Relaxed structures: amorphous Zr41Si33Hf26 oxide

A learned potential made each cell by melting and quenching, and DFT then relaxed it at 0 K.

A cell of the glass, with its volume free (Hf9O68Si11Zr14), relaxed in r2SCAN+rVV10:
102
Lattice="10.9279 0 0 0 10.9279 0 0 0 10.9279" pbc="T T T"
Hf 10.332 1.418 0.001
Si 1.248 4.571 0.033
O 6.168 5.629 0.18
Si 2.01 7.351 0.359
Si 9.102 9.485 0.375
Zr 5.581 9.731 0.371
O 8.712 5.536 0.543
O 9.624 7.959 0.602
O 8.639 2.162 0.912
Zr 4.451 5.08 0.863
O 1.422 5.941 0.936
O 0.692 3.34 0.957
Zr 4.69 1.721 1.217
O 1.94 8.657 1.27
O 3.984 10.703 1.347
Si 9.08 6.741 1.542
O 8.94 10.188 1.82
Hf 1.996 10.624 1.842
O 0.178 0.972 1.933
O 6.4 1.484 2.154
O 4.605 3.499 2.228
Si 7.851 2.227 2.329
O 5.989 9.33 2.265
O 4.03 6.111 2.479
O 10.299 6.296 2.487
O 7.928 7.181 2.601
O 2.857 1.581 2.686
Hf 1.059 2.712 2.889
O 7.662 3.637 3.126
O 0.845 9.956 3.35
Hf 9.831 10.695 3.488
O 8.665 1.478 3.589
O 10.669 3.995 3.701
Si 6.122 9.552 3.841
O 2.421 3.945 3.899
Si 10.605 5.566 3.87
Hf 4.2 2.934 4.189
Zr 3.154 5.938 4.194
O 2.926 8.057 4.226
O 7.69 9.882 4.242
O 0.369 1.455 4.333
O 9.886 8.724 4.27
O 1.02 6.32 4.408
Zr 8.117 7.823 4.461
O 5.99 8.082 4.656
Hf 0.99 8.472 4.738
O 5.07 10.426 4.712
O 6.011 2.198 4.845
O 9.339 5.955 4.902
Zr 7.879 2.94 5.043
O 4.797 4.647 4.981
O 2.113 9.955 5.657
Si 10.715 1.665 5.81
O 3.728 1.809 5.845
Zr 3.995 8.731 5.901
O 10.048 0.181 6.029
O 3.89 6.634 5.959
O 9.749 2.919 6.127
O 7.494 4.644 6.235
Zr 5.692 0.817 6.404
O 7.674 1.386 6.47
Si 8.754 5.706 6.469
O 7.835 7.09 6.546
O 0.227 7.955 6.505
Zr 5.596 5.825 6.612
Zr 2.506 0.559 6.802
O 0.983 1.963 6.845
O 4.249 10.441 7.166
O 9.925 5.295 7.427
O 5.397 7.749 7.528
O 2.678 8.252 7.512
O 6.921 10.118 7.503
Zr 8.722 0.041 7.64
O 2.22 4.01 7.821
O 5.527 2.189 8.023
Hf 0.256 3.758 8.014
O 4.871 5.011 8.203
O 9.296 9.049 8.246
Zr 0.458 8.591 8.267
O 1.359 10.441 8.45
Hf 7.249 8.332 8.59
O 3.048 1.343 8.839
Zr 3.786 3.382 8.789
Hf 3.836 7.913 9.048
O 7.736 6.51 9.16
O 8.505 1.143 9.271
O 10.884 2.292 9.285
Si 2.436 0.035 9.597
Zr 6.808 2.177 9.59
O 7.649 3.946 9.636
O 0.387 4.877 9.669
O 1.468 7.685 9.775
O 5.641 8.315 9.88
O 3.524 9.765 9.867
Si 7.571 5.398 10.323
O 7.679 9.399 10.496
O 10.215 10.359 10.511
O 5.857 0.652 10.643
O 5.053 3.081 10.589
O 2.832 4.182 10.587
O 3.558 6.9 10.835
O 1.679 0.541 10.923

A cell of the glass, with its volume free (Hf9O68Si11Zr14), relaxed in r2SCAN+rVV10:
102
Lattice="10.9463 0 0 0 10.9463 0 0 0 10.9463" pbc="T T T"
O 1.316 1.934 0.03
O 8.251 8.853 0.002
Hf 2.27 0.074 0.408
O 4.25 0.675 0.431
O 9.329 0.686 0.443
O 7.018 1.815 0.364
Zr 0.923 3.913 0.389
O 3.018 6.944 0.712
Zr 1.317 7.911 0.749
O 5.609 7.315 0.876
O 5.043 3.329 1.17
O 0.067 5.731 1.208
Hf 6.39 5.359 1.448
O 0.816 9.83 1.383
O 6.558 10.353 1.368
O 8.233 6.459 1.473
O 2.481 3.793 1.658
O 3.228 9.4 1.87
Zr 7.116 8.466 1.951
Si 9.649 5.956 2.108
O 0.16 2.949 2.221
Si 3.969 3.899 2.248
O 2.497 0.889 2.325
Hf 7.078 2.13 2.362
O 4.466 5.425 2.397
Zr 4.707 10.743 2.544
Zr 3.899 7.465 2.641
O 6.947 4.01 2.717
O 1.736 7.625 2.796
O 9.403 4.633 2.985
O 10.164 7.149 3.106
O 5.389 8.88 3.085
O 8.608 9.208 3.066
O 8.815 1.989 3.219
Si 9.912 3.139 3.337
Zr 1.629 10.006 3.335
O 5.784 1.169 3.421
O 6.598 6.598 3.409
Hf 1.746 2.474 3.513
O 3.858 3.031 3.612
Si 9.688 8.491 3.994
O 0.705 0.686 4.111
O 1.919 4.517 4.296
Zr 1.14 6.286 4.419
O 0.184 9.054 4.398
O 3.433 10.533 4.354
O 3.255 6.948 4.553
O 10.708 2.95 4.74
Si 6.301 6.143 4.937
O 5.397 4.841 5.219
O 10.268 5.733 5.233
O 8.971 8.043 5.38
O 2.255 2.134 5.531
Zr 3.856 3.614 5.694
O 5.516 7.411 5.671
Zr 0.116 1.308 5.999
O 7.608 6.097 6.022
Si 9.211 6.562 6.059
Zr 3.419 0.377 6.235
O 9.608 10.891 6.295
O 4.627 2.004 6.431
O 1.44 6.725 6.393
Hf 3.453 7.248 6.58
O 2.99 9.159 6.642
O 1.502 0.234 7.026
O 5.745 9.919 7.127
Zr 6.513 7.991 7.335
O 3.352 4.933 7.385
O 9.77 6.758 7.582
Si 9.456 10.04 7.634
O 0.116 4.476 7.717
O 10.243 2.078 7.888
O 8.272 8.928 7.865
O 10.783 9.154 8.009
O 4.829 7.373 8.102
O 8.39 4.098 8.346
Hf 0.755 6.266 8.252
Si 9.95 3.592 8.417
Hf 1.862 9.524 8.379
O 2.439 7.449 8.547
O 3.714 10.884 8.458
Si 5.273 10.411 8.6
O 7.329 6.674 8.836
Si 3.408 4.635 9.029
O 9.077 10.927 8.976
O 6.196 0.682 9.219
O 3.878 3.109 9.287
Si 7.894 5.235 9.44
Zr 9.174 7.776 9.482
O 1.857 4.87 9.661
O 5.596 9.21 9.661
O 1.013 10.82 9.705
O 4.382 5.602 9.852
Zr 10.518 1.226 9.957
O 10.278 3.349 10.043
O 9.286 5.835 10.037
O 0.231 7.513 9.978
Hf 4.282 7.593 10.118
O 2.698 9.135 10.334
Zr 5.19 2.123 10.418
O 6.921 4.619 10.562
Hf 7.678 10.85 10.648

A cell of the glass, with its volume free (Hf8O66Si11Zr14), relaxed in r2SCAN+rVV10:
99
Lattice="11.0673 0 0 0 11.0673 0 0 0 11.0673" pbc="T T T"
Zr 7.474 0.674 0.156
O 0.192 9.228 0.23
O 9.089 10.468 0.179
Zr 7.101 6.286 0.279
O 2.967 8.519 0.342
O 9.613 2.005 0.373
O 5.352 4.962 0.406
Zr 3.773 6.396 0.418
O 1.264 2.191 0.691
O 9.13 7.05 0.696
Hf 10.912 0.245 0.811
O 6.633 10.253 1.13
O 5.339 2.001 1.177
Si 10.005 5.76 1.176
O 2.475 4.602 1.526
O 8.933 4.639 1.676
O 6.795 7.625 1.76
Si 1.678 3.21 1.889
O 1.524 10.655 1.893
O 7.697 1.685 2.044
O 0.012 6.414 2.154
O 3.296 6.888 2.292
Zr 2.967 9.112 2.348
Si 6.452 9.117 2.299
Si 6.194 2.208 2.522
Hf 9.501 2.804 2.508
O 0.31 3.791 2.596
O 4.885 9.096 2.643
O 10.646 1.112 2.667
O 2.48 2.327 2.951
O 6.367 3.742 3.019
Zr 1.661 5.89 3.026
O 1.547 8.074 3.522
O 7.325 9.554 3.64
Hf 1.456 0.786 3.68
O 3.236 10.663 3.767
O 5.723 1.463 3.889
O 8.827 3.076 4.361
O 1.652 5.368 4.93
Zr 6.574 3.527 5.006
Si 1.092 8.579 4.971
O 0.974 10.195 5.028
Zr 4.409 0.493 5.128
O 0.106 1.552 5.232
Si 7.061 9.408 5.249
O 2.571 1.362 5.436
O 7.05 7.819 5.547
O 10.758 7.991 5.464
O 5.66 10.087 5.644
O 4.715 3.362 5.736
O 7.004 5.215 5.897
O 2.317 8.083 5.986
Hf 9.618 2.5 6.159
O 8.228 10.077 6.23
O 7.465 2.145 6.268
O 10.867 4 6.331
Si 1.108 4.921 6.365
Si 7.225 6.628 6.619
Zr 1.122 0.477 6.672
O 3.236 10.42 6.888
O 10.068 0.61 7.229
O 8.723 6.702 7.241
O 5.008 1.233 7.3
O 0.616 6.178 7.334
Si 2.537 9.002 7.281
O 2.273 4.414 7.397
Zr 10.335 7.743 7.383
Zr 3.825 3.063 7.454
Si 8.866 10.638 7.631
O 6.17 6.871 7.844
O 1.022 9.509 7.782
O 2.173 1.706 7.87
Hf 6.951 2.088 8.223
O 8.876 2.975 8.173
O 9.452 9.343 8.443
O 5.553 3.56 8.521
O 7.882 0.314 8.678
O 3.193 8.571 8.675
O 5.865 9.368 8.712
Zr 4.559 10.817 8.658
Si 6.177 7.865 9.118
O 0.329 3.409 9.299
Zr 0.856 5.437 9.289
O 10.913 7.352 9.408
O 5.707 1.02 9.804
Hf 1.689 1.967 9.803
O 3.434 2.98 9.83
O 3.038 0.023 9.938
O 7.614 7.842 9.913
O 0.571 0.288 9.973
Hf 9.292 3.533 10.066
O 8.094 5.111 10.117
O 2.502 5.934 10.091
Zr 1.8 9.486 10.057
O 7.364 2.651 10.309
O 5.325 7.193 10.338
Zr 9.527 8.575 10.477
Hf 5.271 3.142 10.581
O 10.682 5.06 10.926

A cell of the glass, with its volume free (Hf9O66Si11Zr13), relaxed in r2SCAN+rVV10:
99
Lattice="10.6902 0 0 0 10.6902 0 0 0 10.6902" pbc="T T T"
Zr 8.709 1.856 0.14
O 9.784 0.081 0.593
O 4.142 4.088 0.622
Si 4.091 9.149 0.66
O 1.345 5.993 0.811
O 7.659 8.93 0.924
O 9.518 6.77 1.11
Si 6.49 7.874 1.15
O 9.689 3.593 1.289
O 2.863 10.035 1.265
O 6.968 3.86 1.431
Hf 9.561 8.851 1.426
O 5.109 8.473 1.813
O 1.688 3.248 1.856
O 3.493 6.1 2.074
O 6.769 6.613 2.14
O 8.225 1.555 2.223
Zr 8.536 5.308 2.24
Si 0.225 3.571 2.383
Zr 3.524 3.913 2.505
O 1.223 8.451 2.587
Si 1.984 9.916 2.652
O 0.862 0.348 2.809
O 4.45 2.182 2.818
Hf 1.588 6.479 2.816
O 10.678 5.101 2.977
O 9.21 9.498 3.231
Zr 6.721 2.658 3.262
O 5.295 4.553 3.387
O 6.172 0.573 3.647
Zr 9.641 0.659 3.579
Zr 5.241 6.516 3.637
O 10.568 2.672 3.732
O 8.821 6.696 3.717
O 8.138 4.039 3.828
O 3.088 10.072 3.86
O 2.329 4.835 4.009
O 3.301 7.158 4.425
O 5.762 8.621 4.427
Zr 4.026 1.238 4.524
Si 6.231 10.153 4.775
O 0.527 6.965 4.942
O 8.402 1.735 5.007
Si 9.573 6.732 5.103
O 5.576 2.63 5.211
O 6.376 6.298 5.196
Zr 9.507 3.477 5.338
O 10.165 10.642 5.539
Hf 3.667 8.771 5.62
O 4.89 10.544 5.676
Hf 2.07 5.607 5.802
O 7.435 9.912 5.818
O 9.089 7.977 6.041
O 2.975 1.825 6.104
O 9.312 5.436 6.067
Hf 6.774 7.867 6.297
O 0.864 4.137 6.398
Zr 0.196 9.038 6.447
O 2.235 10.08 6.432
Si 6.229 2.797 6.683
O 7.512 3.787 6.67
O 3.747 5.12 6.67
O 2.311 7.604 6.773
O 4.961 8.215 6.942
Zr 8.678 0.701 6.993
O 6.691 1.335 7.212
O 9.766 2.457 7.163
Si 2.821 0.702 7.313
O 6.931 6.461 7.849
O 5.195 3.258 7.881
O 10.089 10.125 7.983
O 4.185 0.504 8.147
Si 3.997 4.372 8.057
Zr 8.467 5.025 8.08
O 0.224 7.633 8.063
O 1.594 1.193 8.276
Hf 0.735 3.139 8.292
Si 1.851 7.84 8.339
O 7.087 8.975 8.461
O 2.619 3.78 8.681
O 10.364 4.821 8.935
O 2.032 9.326 8.9
Zr 6.023 0.251 9.018
O 8.16 0.781 9.115
O 2.028 6.446 9.127
Si 7.233 7.506 9.108
O 4.7 5.254 9.242
O 8.706 6.834 9.353
O 7.776 3.898 9.533
Zr 0.443 10.563 9.636
O 10.517 2.006 9.811
Hf 10.656 6.62 10.042
O 6.202 1.807 10.384
Hf 5.945 3.72 10.398
O 6.272 7.171 10.374
O 0.163 8.621 10.513
O 5.104 9.979 10.459
O 3.558 7.842 10.609
Hf 3.274 5.927 10.681

A cell of the glass, with its volume free (Hf9O68Si11Zr14), relaxed in r2SCAN+rVV10:
102
Lattice="10.9656 0 0 0 10.9656 0 0 0 10.9656" pbc="T T T"
O 0.325 0.476 0.086
Zr 7.218 5.62 0.2
Zr 7.201 1.758 0.471
Si 9.843 10.794 0.521
O 4.904 1.957 0.633
O 4.146 7.927 0.55
O 6.809 9.564 0.639
O 6.875 3.667 0.906
O 5.228 5.681 0.877
Si 3.622 6.269 0.886
O 1.44 8.928 1.104
Si 10.957 8.192 1.166
O 9.166 1.147 1.264
O 9.892 9.435 1.343
O 2.994 10.8 1.269
O 8.733 5.777 1.365
O 3.185 4.598 1.463
O 0.365 2.788 1.639
Hf 5.039 3.864 1.911
O 2.728 6.868 2.175
Si 6.603 9.217 2.208
O 6.598 1.159 2.32
Zr 4.426 0.809 2.37
O 6.711 7.62 2.419
Zr 3.187 8.922 2.429
O 10.841 7.293 2.472
O 5.079 9.767 2.45
O 3.786 2.644 2.967
Zr 1.913 3.541 2.954
O 0.698 5.089 2.998
Zr 10.114 1.921 3.179
Zr 9.633 5.641 3.192
O 7.393 9.998 3.418
O 9.421 3.702 3.528
O 5.741 4.833 3.48
O 10.388 10.845 3.821
O 1.098 1.872 3.898
O 1.724 8.758 3.924
O 3.159 10.905 3.86
Si 6.977 0.562 3.974
Hf 1.542 6.663 3.997
O 4.322 7.798 4.014
Zr 6.324 6.584 4.106
O 8.391 1.318 4.199
O 5.426 0.976 4.291
O 2.671 4.963 4.514
O 8.23 6.314 4.482
Hf 1.259 10.687 4.576
O 10.825 6.478 5.057
Hf 9.21 10.669 5.538
Si 4.252 8.063 5.627
O 8.831 8.765 5.736
O 7.111 0.113 5.781
Zr 4.084 0.64 5.794
O 3.806 2.639 6.026
O 5.652 7.247 6.017
O 4.268 9.574 6.115
O 2.894 7.26 6.178
O 0.136 10.025 6.201
O 2.117 0.526 6.291
O 10.319 1.601 6.316
O 0.999 3.65 6.4
Hf 2.947 4.277 6.375
Hf 9.569 7.172 6.503
Si 10.728 2.974 7.135
O 7.936 6.312 7.162
O 4.477 5.3 7.457
Zr 0.693 0.348 7.706
Hf 6.92 0.664 7.71
O 4.927 0.879 7.676
O 7.529 2.526 7.675
O 9.596 4.024 7.713
O 8.96 10.846 7.718
O 0.43 7.22 7.805
Zr 6.146 6.328 7.95
O 2.094 5.035 8.223
Hf 2.819 6.949 8.207
O 0.193 2.187 8.566
Si 8.304 3.557 8.628
O 4.64 7.763 8.561
O 9.393 8.325 8.605
O 6.969 9.659 8.72
Si 8.605 9.71 8.854
O 2.315 0.706 9.128
Si 0.158 8.169 9.113
O 0.32 9.844 9.089
O 7.304 4.715 9.21
O 1.982 8.276 9.433
Zr 4.287 1.393 9.574
O 3.539 3.273 9.568
O 6.426 1.215 9.706
Si 2.459 4.451 9.708
O 6.717 7.112 9.902
O 4.232 10.312 10.026
O 8.865 2.846 10.058
Hf 5.536 8.787 10.174
O 8.882 10.575 10.212
O 3.038 5.903 10.298
O 1.085 4.031 10.409
Zr 2.166 10.109 10.46
O 10.746 7.578 10.625
Zr 10.847 2.526 10.682

A cell of the glass, with its volume free (Hf8O66Si11Zr14), relaxed in r2SCAN+rVV10:
99
Lattice="11.0835 0 0 0 11.0835 0 0 0 11.0835" pbc="T T T"
O 7.714 7.077 0.081
O 7.027 1.137 0.165
O 9.555 1.654 0.225
O 5.432 5.548 0.179
O 5.196 2.868 0.29
O 7.776 3.826 0.424
Zr 9.382 8.289 0.384
O 8.633 10.126 0.367
O 1.56 10.899 0.64
O 2.804 2.09 0.847
Si 6.769 2.631 0.766
O 4.588 10.014 0.838
Si 1.565 9.268 0.89
O 0.094 8.812 1.302
Zr 8.654 5.496 1.374
O 1.797 5.724 1.512
Si 1.889 1.019 1.691
O 10.406 4.419 1.694
Si 5.411 5.811 1.811
O 4.585 7.144 2.219
O 2.602 8.953 2.188
Zr 4.218 2.681 2.265
O 9.204 7.431 2.265
Si 3.919 10.002 2.297
O 0.623 1.587 2.44
O 6.367 2.462 2.362
O 4.382 4.655 2.417
O 6.899 5.596 2.398
O 3.134 0.38 2.613
Zr 2.71 6.648 2.907
Zr 10.712 3.141 3.28
O 8.808 2.822 3.592
O 2.672 2.997 3.624
O 4.866 9.879 3.564
O 0.929 7.343 3.697
Hf 10.275 8.586 3.651
O 0.356 10.227 3.98
O 4.839 1.879 4.268
O 8.717 9.727 4.339
Zr 7.054 2.463 4.398
O 10.934 4.611 4.665
O 2.783 5.889 4.845
Si 3.421 2.442 4.948
O 0.092 2.114 5.193
O 7.431 0.737 5.259
O 10.162 7.729 5.397
Zr 4.443 10.685 5.359
Hf 0.769 0.225 5.47
O 2.692 1.108 5.524
Hf 0.505 6.378 5.478
O 2.704 9.633 5.634
Si 8.474 10.636 5.616
O 6.951 3.775 5.85
O 3.812 3.62 5.979
Si 3.055 5.033 6.216
O 9.892 0.057 6.32
O 5.516 9.364 6.358
Hf 10.932 3.565 6.62
O 1.537 4.718 6.685
O 5.022 0.94 6.774
O 10.297 5.563 7.015
O 1.505 7.5 6.966
Si 2.061 9.022 6.985
O 7.966 9.947 7.069
O 0.832 10.073 7.218
O 3.706 5.904 7.392
Si 6.514 9.359 7.616
O 9.2 3.007 7.66
Hf 7.365 3.942 7.76
O 0.771 2.419 8.023
O 3.091 8.912 8.215
O 6.886 7.961 8.26
Zr 10.037 10.285 8.309
Hf 5.137 1.159 8.63
O 5.715 4.952 8.661
O 8.094 5.601 8.723
O 6.548 2.511 8.833
Hf 9.99 6.31 8.819
Zr 2.715 6.848 8.842
O 3.65 2.615 8.93
O 5.839 10.252 8.861
O 8.716 0.5 9.228
O 9.845 8.469 9.23
O 0.196 0.413 9.357
O 0.856 6.426 9.421
O 3.472 0.195 9.508
Zr 10.154 2.401 9.51
Zr 1.941 1.588 9.586
O 10.305 4.401 9.582
Zr 6.483 6.607 9.645
O 4.574 7.496 9.715
Hf 4.491 4.149 9.959
O 2.799 5.103 10.114
Zr 4.128 9.44 10.06
O 0.85 2.897 10.631
O 2.277 8.615 10.685
Si 8.491 0.526 10.877
Zr 0.74 4.982 11.029
O 10.084 6.338 11.055
